Relaxed structures: In0.3125Ga0.6875As/In0.1875Al0.25Ga0.5625As0.875Sb0.125 on GaAs(001)

Each layer is strained to the substrate's lattice, and an alloy is one quasirandom cell.

Bulk In0.1875Al0.25Ga0.5625As0.875Sb0.125, strained in its (001) plane (4 Al, 14 As, 9 Ga, 3 In and 2 Sb atoms), relaxed in r2SCAN+rVV10:
32
Lattice="7.9917 0 0 0 7.9917 0 0 0 11.8538" pbc="T T T"
Al 3.956 7.964 0.627
Al 4.021 4.012 0.712
Ga 7.955 4.035 0.729
In 0.048 7.956 0.662
As 2.007 4.06 2.102
As 5.973 3.979 2.216
As 2.118 7.918 2.192
Sb 5.898 0.026 2.326
Ga 2.096 5.966 3.631
In 2.013 2.018 3.731
Ga 5.894 5.88 3.718
Al 5.993 2.129 3.845
Sb 0.007 5.978 5.18
As 3.986 5.97 5.199
As 4.07 2.023 5.326
As 7.931 2.022 5.323
Ga 4.007 4.034 6.684
Al 4.022 7.962 6.671
Ga 7.954 0.046 6.755
Ga 7.979 3.957 6.781
As 2.029 4.067 8.078
As 2.013 7.907 8.089
As 5.968 0.004 8.196
As 5.959 3.999 8.17
In 2.029 2.013 9.613
Ga 5.959 2.018 9.625
Ga 2.012 5.959 9.58
Ga 5.979 5.98 9.603
As 0.001 5.887 10.977
As 7.905 2.109 11.087
As 3.994 5.969 11.057
As 4.08 2.011 11.175

A superlattice of the two layers (7 Al, 44 As, 27 Ga, 14 In and 4 Sb atoms), relaxed in r2SCAN:
96
Lattice="7.9917 0 0 0 7.9917 0 0 0 35.5447" pbc="T T T"
In 3.975 7.955 0.73
In 0.026 0.045 0.837
Ga 3.943 4.039 0.837
In 0.061 3.968 0.893
As 5.892 4.102 2.287
As 5.967 7.904 2.359
As 2.033 0.024 2.465
As 2.109 3.984 2.454
In 5.962 2.025 3.821
Ga 2.014 5.999 3.843
Ga 5.982 5.984 3.801
Ga 2.046 2.001 3.888
As 4.022 5.998 5.245
As 7.971 5.986 5.22
As 0.079 2.006 5.325
As 3.929 1.998 5.396
Ga 4.004 4.041 6.703
Ga 7.988 4.027 6.682
Ga 4.007 7.949 6.705
Ga 7.984 7.961 6.685
As 5.999 4.001 8.119
As 1.996 4.098 8.053
As 2.004 7.89 8.065
As 5.987 7.99 8.134
Ga 2.01 5.985 9.543
Ga 5.986 5.988 9.548
In 2.015 2.006 9.558
Ga 5.98 2.007 9.554
As 0.013 6 10.903
As 7.894 1.981 11.021
As 3.986 5.931 10.971
As 4.093 2.074 11.091
Ga 4.005 4.041 12.508
In 7.987 4.031 12.562
In 0.011 7.943 12.6
In 3.99 7.96 12.593
As 5.876 4.101 14.035
As 2.116 4.002 14.051
As 5.995 7.878 14.197
As 2.001 0.001 14.255
In 5.966 2.042 15.595
Ga 2.033 2.074 15.552
Ga 2.04 5.925 15.561
Ga 5.947 5.936 15.603
As 0.005 5.842 16.922
As 0.117 2.138 17.033
As 3.878 2.023 17.12
As 3.985 5.951 17.059
In 0.094 7.948 18.409
Al 3.902 7.975 18.422
Al 3.987 3.994 18.537
Ga 0.014 4.031 18.551
Sb 5.911 0.05 20.037
As 5.982 3.949 19.973
As 2.015 4.08 19.951
As 2.106 7.896 20.009
Ga 5.893 5.889 21.427
In 2.007 2.007 21.514
Ga 2.099 5.972 21.459
Al 5.996 2.116 21.607
Sb 7.971 5.983 22.933
As 4.019 5.974 22.957
As 4.076 2.018 23.081
As 7.924 2.018 23.081
Ga 4.017 4.031 24.431
Al 4.029 7.962 24.417
Ga 7.945 0.046 24.5
Ga 7.972 3.959 24.52
As 2.026 4.068 25.808
As 2.011 7.905 25.811
As 5.967 0.004 25.93
As 5.965 3.996 25.909
In 2.019 2.006 27.335
Ga 5.966 2.012 27.341
Ga 2.006 5.966 27.298
Ga 5.983 5.984 27.321
As 7.989 5.908 28.694
As 3.995 5.974 28.75
As 7.896 2.089 28.808
As 4.086 2.006 28.868
Al 4.029 4.013 30.231
Al 3.966 7.963 30.164
Ga 7.942 4.037 30.259
In 0.018 7.955 30.271
As 2.01 4.043 31.581
As 5.963 3.993 31.74
As 2.14 7.929 31.722
Sb 5.849 0.01 31.924
Ga 2.124 5.937 33.087
In 2.033 2.04 33.241
Ga 5.87 5.845 33.307
Al 5.957 2.164 33.374
Sb 0.072 5.973 34.622
As 7.926 2.035 34.749
As 3.921 5.852 34.743
As 4.052 2.145 34.877
